Relaxed structures: P63/mmc Zn(0001) on F-43m InSb(110)

10 cells of Zn(0001) on 2 of InSb(110), with [1-100] along [1-10]; the film is strained by +1.4% and −0.6% in the plane and −1.3% along its normal. The learned potential PET-MAD placed the film on the substrate, for up to three pairs of terminations. DFT then relaxed up to 6 Å on each side of the interface, with the rest of the substrate held and the rest of the film rigid, and the same atoms of each slab alone.

The interface (In20Sb20Zn50), relaxed in r2SCAN+rVV10:
90
Lattice="4.6157 0 0 0 13.055 0 0 0 46.08" pbc="T T F"
Sb 0 5.098 6.67
Sb 0 11.625 6.67
In 2.305 3.734 7.487
In 2.305 10.262 7.487
In 0.006 6.472 9.171
In 0.006 13 9.171
Sb 2.314 1.583 9.265
Sb 2.314 8.11 9.265
In 2.308 3.264 11.54
Sb 0 4.896 11.54
In 2.308 9.791 11.54
Sb 0 11.423 11.54
In 0 0 13.848
Sb 2.308 1.632 13.848
In 0 6.528 13.848
Sb 2.308 8.159 13.848
In 2.308 3.264 16.155
Sb 0 4.896 16.155
In 2.308 9.791 16.155
Sb 0 11.423 16.155
In 0 0 18.463
Sb 2.308 1.632 18.463
In 0 6.528 18.463
Sb 2.308 8.159 18.463
In 2.308 3.264 20.771
Sb 0 4.896 20.771
In 2.308 9.791 20.771
Sb 0 11.423 20.771
In 0 0 23.079
Sb 2.308 1.632 23.079
In 0 6.528 23.079
Sb 2.308 8.159 23.079
In 2.271 3.305 25.327
In 2.32 9.836 25.31
Sb 4.572 4.91 25.404
Sb 0.017 11.43 25.384
Sb 2.441 1.68 27.618
Sb 2.116 8.248 27.611
In 4.434 6.518 27.744
In 0.119 12.997 27.741
Zn 3.482 2.85 29.911
Zn 1.158 9.393 29.91
Zn 3.418 5.403 30.21
Zn 1.215 11.95 30.191
Zn 1.137 1.555 30.304
Zn 1.132 4.134 30.291
Zn 3.489 8.088 30.321
Zn 3.507 10.669 30.263
Zn 3.485 0.225 30.403
Zn 1.145 6.727 30.392
Zn 1.943 0.225 32.619
Zn 1.97 2.838 32.579
Zn 4.253 4.143 32.648
Zn 1.919 8.082 32.56
Zn 1.943 10.655 32.619
Zn 4.256 1.557 32.657
Zn 1.946 5.446 32.694
Zn 4.232 6.75 32.659
Zn 4.247 9.361 32.687
Zn 4.274 11.964 32.655
Zn 3.482 0.224 34.951
Zn 1.174 1.53 34.951
Zn 3.482 2.835 34.951
Zn 1.174 4.141 34.951
Zn 3.482 5.446 34.951
Zn 1.174 6.752 34.951
Zn 3.482 8.057 34.951
Zn 1.174 9.363 34.951
Zn 3.482 10.668 34.951
Zn 1.174 11.974 34.951
Zn 1.939 0.224 37.227
Zn 4.247 1.53 37.227
Zn 1.939 2.835 37.227
Zn 4.247 4.141 37.227
Zn 1.939 5.446 37.227
Zn 4.247 6.752 37.227
Zn 1.939 8.057 37.227
Zn 4.247 9.363 37.227
Zn 1.939 10.668 37.227
Zn 4.247 11.974 37.227
Zn 3.474 0.228 39.59
Zn 1.166 1.533 39.59
Zn 3.474 2.839 39.59
Zn 1.166 4.144 39.59
Zn 3.474 5.45 39.59
Zn 1.166 6.755 39.59
Zn 3.474 8.061 39.59
Zn 1.166 9.366 39.59
Zn 3.474 10.672 39.59
Zn 1.166 11.977 39.59

The strained slab of P63/mmc Zn(0001) alone (Zn50), relaxed in r2SCAN+rVV10:
50
Lattice="4.6157 0 0 0 13.055 0 0 0 22.4" pbc="T T F"
Zn 3.457 0.238 6.565
Zn 1.149 1.544 6.565
Zn 3.457 2.849 6.565
Zn 1.149 4.155 6.565
Zn 3.457 5.46 6.565
Zn 1.149 6.766 6.565
Zn 3.457 8.071 6.565
Zn 1.149 9.377 6.565
Zn 3.457 10.682 6.565
Zn 1.149 11.988 6.565
Zn 1.921 0.234 8.927
Zn 4.229 1.54 8.927
Zn 1.921 2.845 8.927
Zn 4.229 4.151 8.927
Zn 1.921 5.457 8.927
Zn 4.229 6.762 8.927
Zn 1.921 8.068 8.927
Zn 4.229 9.373 8.927
Zn 1.921 10.678 8.927
Zn 4.229 11.984 8.927
Zn 3.466 0.234 11.195
Zn 1.158 1.54 11.195
Zn 3.466 2.845 11.195
Zn 1.158 4.151 11.195
Zn 3.466 5.456 11.195
Zn 1.158 6.762 11.195
Zn 3.466 8.067 11.195
Zn 1.158 9.373 11.195
Zn 3.466 10.678 11.195
Zn 1.158 11.984 11.195
Zn 1.922 0.235 13.472
Zn 4.23 1.54 13.472
Zn 1.922 2.845 13.472
Zn 4.23 4.151 13.472
Zn 1.922 5.457 13.472
Zn 4.23 6.762 13.472
Zn 1.922 8.068 13.472
Zn 4.23 9.373 13.472
Zn 1.922 10.678 13.472
Zn 4.23 11.984 13.472
Zn 3.458 0.238 15.835
Zn 1.15 1.544 15.835
Zn 3.458 2.849 15.835
Zn 1.15 4.154 15.835
Zn 3.458 5.46 15.835
Zn 1.15 6.766 15.835
Zn 3.458 8.071 15.835
Zn 1.15 9.377 15.835
Zn 3.458 10.682 15.835
Zn 1.15 11.988 15.835
